Relaxed point defects in Be2Si2SbAs3 (C2)

Each is one defect in a periodic cell, named by the atoms that it adds and removes. Nearby atoms may have rearranged, and its site needn't be the most stable one. Unless it was free, the lattice is the bulk crystal's, which may come from another functional.

One interstitial H atom (As18Be12HSb6Si12, charge +1), loosely relaxed in r2SCAN:
49
Lattice="-6.0968 -8.1846 0.0122 6.0968 -8.1846 -0.0122 -4.9127 0 9.7515" pbc="T T T"
Sb 0.045 -9.683 0.021
Sb 0.042 -4.236 0.016
Sb 0.096 -14.986 0.201
Si -1.931 -13.516 0.711
Si -1.858 -8.13 0.664
Si -1.841 -2.663 0.677
As -3.64 -9.583 1.314
As 2.421 -6.834 1.311
As -3.634 -4.082 1.337
Be 0.665 -11.003 1.946
Be -5.429 -8.387 1.982
Be 0.646 -5.553 1.952
As -1.201 -6.733 2.448
As -1.187 -12.161 2.488
As -1.202 -1.289 2.475
Be -3.049 -11.01 2.987
Be 3.056 -8.278 2.953
Be -3.037 -5.552 2.973
As -4.823 -12.295 3.606
As 1.287 -9.566 3.59
As -4.824 -6.83 3.58
Si -0.529 -8.152 4.205
Si -0.523 -13.582 4.25
Si -0.515 -2.677 4.258
Sb -2.418 -15.148 4.89
Sb -2.425 -9.69 4.903
Sb -2.424 -4.226 4.903
Si -4.312 -13.586 5.536
Si -4.325 -8.131 5.532
Si -4.327 -2.668 5.545
As -0.045 -6.833 6.122
As -6.117 -9.56 6.197
As -6.117 -4.106 6.199
Be -1.796 -11.01 6.825
Be -7.891 -8.273 6.829
Be -1.812 -5.564 6.818
As -3.66 -12.183 7.33
As -3.658 -6.731 7.319
As -3.624 -1.281 7.337
Be 0.565 -8.393 7.715
Be -5.494 -5.551 7.839
Be -5.497 -11 7.851
H 0.784 -7.012 8.294
As -7.271 -12.296 8.468
As -1.189 -9.557 8.492
As -7.264 -6.84 8.479
Si -2.894 -13.517 9.114
Si -2.985 -8.112 9.116
Si -2.971 -2.681 9.122

One interstitial H atom (As18Be12HSb6Si12, charge -1), loosely relaxed in r2SCAN:
49
Lattice="-6.0968 -8.1846 0.0122 6.0968 -8.1846 -0.0122 -4.9127 0 9.7515" pbc="T T T"
Sb -0.015 -15.113 0.007
Sb 0.015 -4.204 0.018
Si -1.935 -13.552 0.63
Si -1.896 -8.117 0.652
Si -1.914 -2.665 0.657
As -3.711 -9.54 1.283
As 2.402 -6.83 1.292
As -3.707 -4.112 1.309
Be -5.492 -8.289 1.924
Be 0.64 -5.537 1.934
Be 0.604 -11.008 1.956
As -1.313 -12.13 2.356
As -1.202 -6.725 2.434
As -1.239 -1.276 2.445
Be -3.119 -10.982 2.932
Be 3.042 -8.236 2.991
Be -3.062 -5.581 2.954
As 1.248 -9.537 3.591
As -4.811 -6.905 3.571
As 1.234 -4.098 3.594
H 0.936 -12.41 3.717
Si -0.227 -13.308 4.124
Si -0.542 -8.113 4.231
Si -0.562 -2.667 4.239
Sb -2.296 -15.004 4.827
Sb -2.433 -9.697 4.879
Sb -2.468 -4.22 4.878
Si -4.3 -13.604 5.514
Si -4.346 -8.148 5.521
Si -4.371 -2.655 5.559
As -6.156 -9.561 6.188
As -0.039 -6.817 6.161
As -6.158 -4.074 6.269
Be -1.84 -10.999 6.833
Be -7.924 -8.223 6.768
Be -1.833 -5.543 6.78
As -3.69 -12.188 7.314
As -3.685 -6.725 7.299
As -3.661 -1.223 7.301
Be -5.54 -11.015 7.826
Be 0.571 -8.261 7.817
Be -5.526 -5.541 7.86
As -1.234 -4.1 8.42
As -1.22 -9.541 8.463
As -7.306 -6.826 8.47
Si -3.008 -13.571 9.102
Si -3.019 -8.105 9.099
Si -3.01 -2.639 9.079
Sb -4.903 -9.679 9.747

One interstitial H atom (As18Be12HSb6Si12, atomic moments summing to 0.4 μB), relaxed in r2SCAN:
49
Lattice="-6.0968 -8.1846 0.0122 6.0968 -8.1846 -0.0122 -4.9127 0 9.7515" pbc="T T T"
Sb 0.042 -9.676 0.018
Sb 0.04 -4.228 0.015
Sb 0.152 -15.013 0.304
Si -1.878 -8.116 0.631
Si -1.889 -13.546 0.715
Si -1.841 -2.648 0.675
As -3.628 -9.596 1.316
As 2.436 -6.83 1.339
As -3.64 -4.088 1.312
Be 0.661 -11.013 1.937
Be 0.645 -5.551 1.949
Be -5.399 -8.401 2.035
As -1.218 -6.73 2.405
As -1.195 -12.16 2.486
As -1.191 -1.288 2.481
Be -3.046 -11.008 2.998
Be 3.06 -8.282 2.963
Be -3.049 -5.549 2.952
As -4.827 -12.293 3.606
As 1.278 -9.568 3.579
As -4.81 -6.845 3.587
Si -0.508 -13.587 4.235
Si -0.534 -8.125 4.158
Si -0.524 -2.681 4.266
Sb -2.413 -15.146 4.886
Sb -2.421 -9.674 4.901
Sb -2.432 -4.237 4.905
Si -4.325 -13.598 5.53
Si -4.331 -2.656 5.541
Si -4.315 -8.114 5.573
As -0.052 -6.856 6.09
As -6.11 -9.569 6.205
As -6.112 -4.108 6.194
Be -1.794 -11.005 6.822
Be -7.895 -8.282 6.816
Be -1.803 -5.571 6.819
As -3.657 -12.196 7.323
As -3.645 -1.263 7.341
As -3.641 -6.736 7.356
Be 0.562 -8.325 7.733
Be -5.485 -5.553 7.84
Be -5.494 -11.014 7.854
H 0.653 -6.974 8.257
As -7.265 -6.839 8.441
As -7.27 -12.309 8.478
As -1.174 -9.545 8.485
Si -2.918 -13.554 9.111
Si -2.966 -8.105 9.138
Si -2.967 -2.677 9.118
